Relaxed structures: Cmcm ScGe(010) on P3m1 CuScS2(11-20)

5 cells of ScGe(010) on 2 of CuScS2(11-20), with [201] along [1-101]; the film is strained by +3.6% and −1.1% in the plane and −0.3% along its normal. The learned potential PET-MAD placed the film on the substrate, for up to three pairs of terminations. DFT then relaxed up to 6 Å on each side of the interface, with the rest of the substrate held and the rest of the film rigid, and the same atoms of each slab alone.

The interface (24 Cu, 30 Ge, 48 S and 54 Sc atoms), relaxed in r2SCAN+rVV10:
156
Lattice="5.9824 6.4514 0 -5.9824 6.4514 0 0 0 50.4" pbc="T T F"
S 2.244 3.056 7.527
S 2.244 9.508 7.527
S -1.03 5.465 7.601
S 4.952 5.466 7.601
Sc -2.444 7.496 7.976
Sc 3.538 7.496 7.976
Cu 0.232 3.691 8.188
Cu 0.232 10.143 8.188
Sc -2.484 4.257 9.355
Sc 3.498 4.257 9.355
S -0.861 2.169 9.523
Cu -0.111 6.39 9.474
Cu 5.872 6.39 9.474
S -0.861 8.62 9.523
S -3.842 6.4 9.612
S 2.14 6.4 9.612
Cu -0.035 3.249 11.413
S 2.211 3.226 11.379
S -0.929 5.377 11.404
Cu -0.035 9.701 11.413
S 2.211 9.678 11.379
S -0.929 11.828 11.404
Sc -2.447 7.525 11.456
Sc 3.535 7.525 11.456
S -0.899 2.151 13.253
Sc -2.453 4.301 13.253
Sc 3.53 4.301 13.253
S -3.802 6.451 13.253
Cu -0.07 6.451 13.253
S 2.18 6.451 13.253
Cu 5.912 6.451 13.253
S -0.899 8.602 13.253
Cu -0.07 3.226 15.116
S 2.18 3.226 15.116
S -0.899 5.376 15.116
Sc -2.453 7.527 15.116
Sc 3.53 7.527 15.116
Cu -0.07 9.677 15.116
S 2.18 9.677 15.116
S -0.899 11.828 15.116
S -0.899 2.151 16.978
Sc -2.453 4.301 16.978
Sc 3.53 4.301 16.978
S -3.802 6.451 16.978
Cu -0.07 6.451 16.978
S 2.18 6.451 16.978
Cu 5.912 6.451 16.978
S -0.899 8.602 16.978
Cu -0.07 3.226 18.84
S 2.18 3.226 18.84
S -0.899 5.376 18.84
Sc -2.453 7.527 18.84
Sc 3.53 7.527 18.84
Cu -0.07 9.677 18.84
S 2.18 9.677 18.84
S -0.899 11.828 18.84
S -0.899 2.151 20.703
Sc -2.453 4.301 20.703
Sc 3.53 4.301 20.703
S -3.802 6.451 20.703
Cu -0.07 6.451 20.703
S 2.18 6.451 20.703
Cu 5.912 6.451 20.703
S -0.899 8.602 20.703
Cu -0.07 3.226 22.565
S 2.18 3.226 22.565
S -0.899 5.376 22.565
Sc -2.453 7.527 22.565
Sc 3.53 7.527 22.565
Cu -0.07 9.677 22.565
S 2.18 9.677 22.565
S -0.899 11.828 22.565
S -0.882 2.171 24.433
Sc -2.431 4.295 24.39
Sc 3.527 4.316 24.414
S -3.795 6.428 24.404
Cu -0.057 6.478 24.412
S 2.193 6.466 24.441
Cu 5.926 6.489 24.383
S -0.922 8.61 24.43
S -0.847 11.838 26.223
Cu -0.058 3.277 26.328
S 2.184 3.253 26.322
S -0.869 5.446 26.293
Sc -2.502 7.537 26.284
Sc 3.568 7.554 26.313
S 2.154 9.663 26.252
Cu -0.096 9.635 26.36
Sc -2.398 4.364 27.918
Sc 3.718 4.372 28
S -0.959 2.227 28.13
S -1.056 8.525 28.138
S -3.888 6.425 28.168
S 2.215 6.488 28.196
Cu 5.776 6.386 28.297
Cu 0.303 5.189 28.43
Sc 0.431 7.454 30.084
Sc -3.097 8.361 30.094
Sc -4.571 4.972 30.298
Sc -0.728 3.394 30.401
Sc 3.884 6.316 30.351
Ge 1.698 4.634 30.684
Ge -1.867 5.949 30.692
Ge 2.66 8.896 30.717
Ge -0.939 10.083 30.83
Ge 0.367 0.924 30.932
Ge -1.413 1.625 32.639
Ge -0.205 5.441 32.555
Ge -3.753 6.751 32.554
Ge 0.992 9.383 32.572
Ge 3.386 4.2 32.651
Sc 2.16 6.769 32.981
Sc -1.385 8.055 33.004
Sc 1.022 2.88 33.066
Sc -2.621 4.207 33.066
Sc -0.212 11.939 33.098
Sc -1.395 1.609 35.33
Sc 3.391 4.189 35.33
Sc -0.198 5.479 35.33
Sc -3.788 6.77 35.33
Sc 0.998 9.35 35.33
Ge 0.998 2.899 35.805
Ge -2.592 4.189 35.805
Ge 2.194 6.77 35.805
Ge -1.395 8.06 35.805
Ge -0.199 11.931 35.805
Ge -0.797 3.545 37.596
Ge -4.387 4.835 37.596
Ge 3.989 6.125 37.596
Ge 0.399 7.416 37.596
Ge -3.19 8.706 37.596
Sc 0.399 0.964 38.07
Sc 1.596 4.835 38.07
Sc -1.994 6.125 38.07
Sc 2.792 8.706 38.07
Sc -0.798 9.996 38.07
Sc -0.801 3.545 40.334
Sc -4.391 4.836 40.334
Sc 3.985 6.126 40.334
Sc 0.395 7.416 40.334
Sc -3.194 8.707 40.334
Ge 0.394 0.965 40.81
Ge 1.59 4.836 40.81
Ge -1.999 6.126 40.81
Ge 2.787 8.707 40.81
Ge -0.803 9.997 40.81
Ge -1.4 1.615 42.701
Ge 3.386 4.195 42.701
Ge -0.204 5.486 42.701
Ge -3.793 6.776 42.701
Ge 0.993 9.357 42.701
Sc 0.993 2.904 42.92
Sc -2.596 4.195 42.92
Sc 2.19 6.775 42.92
Sc -1.4 8.066 42.92
Sc -0.203 11.936 42.92

The strained slab of Cmcm ScGe(010) alone (30 Ge and 30 Sc atoms), relaxed in r2SCAN+rVV10:
60
Lattice="5.9824 6.4514 0 -5.9824 6.4514 0 0 0 25.6" pbc="T T F"
Sc -0.793 3.569 6.559
Sc -4.382 4.858 6.559
Sc 3.993 6.149 6.559
Sc 0.404 7.439 6.559
Sc -3.186 8.729 6.559
Ge 0.404 0.988 6.76
Ge 1.6 4.858 6.759
Ge -1.989 6.149 6.757
Ge 2.796 8.729 6.757
Ge -0.793 10.02 6.76
Ge -1.392 1.632 8.695
Ge 3.394 4.213 8.695
Ge -0.195 5.503 8.696
Ge -3.785 6.794 8.695
Ge 1.002 9.374 8.696
Sc 1.001 2.922 9.151
Sc -2.588 4.213 9.15
Sc 2.198 6.793 9.151
Sc -1.391 8.083 9.151
Sc -0.195 11.954 9.152
Sc -1.391 1.631 11.433
Sc 3.395 4.212 11.433
Sc -0.195 5.502 11.433
Sc -3.784 6.793 11.433
Sc 1.002 9.373 11.433
Ge 1.001 2.922 11.908
Ge -2.588 4.212 11.908
Ge 2.197 6.793 11.908
Ge -1.392 8.083 11.908
Ge -0.195 11.954 11.908
Ge -0.794 3.568 13.698
Ge -4.383 4.858 13.698
Ge 3.992 6.148 13.698
Ge 0.403 7.439 13.698
Ge -3.187 8.729 13.698
Sc 0.402 0.987 14.173
Sc 1.599 4.858 14.173
Sc -1.991 6.148 14.173
Sc 2.795 8.728 14.173
Sc -0.794 10.019 14.173
Sc -0.798 3.568 16.436
Sc -4.387 4.859 16.436
Sc 3.988 6.149 16.436
Sc 0.399 7.439 16.436
Sc -3.191 8.729 16.436
Ge 0.397 0.988 16.912
Ge 1.593 4.859 16.912
Ge -1.996 6.149 16.912
Ge 2.79 8.729 16.912
Ge -0.8 10.02 16.912
Ge -1.397 1.638 18.804
Ge 3.389 4.218 18.804
Ge -0.2 5.508 18.804
Ge -3.79 6.799 18.804
Ge 0.996 9.379 18.804
Sc 0.997 2.927 19.023
Sc -2.593 4.217 19.023
Sc 2.193 6.798 19.023
Sc -1.396 8.088 19.023
Sc -0.2 11.959 19.023
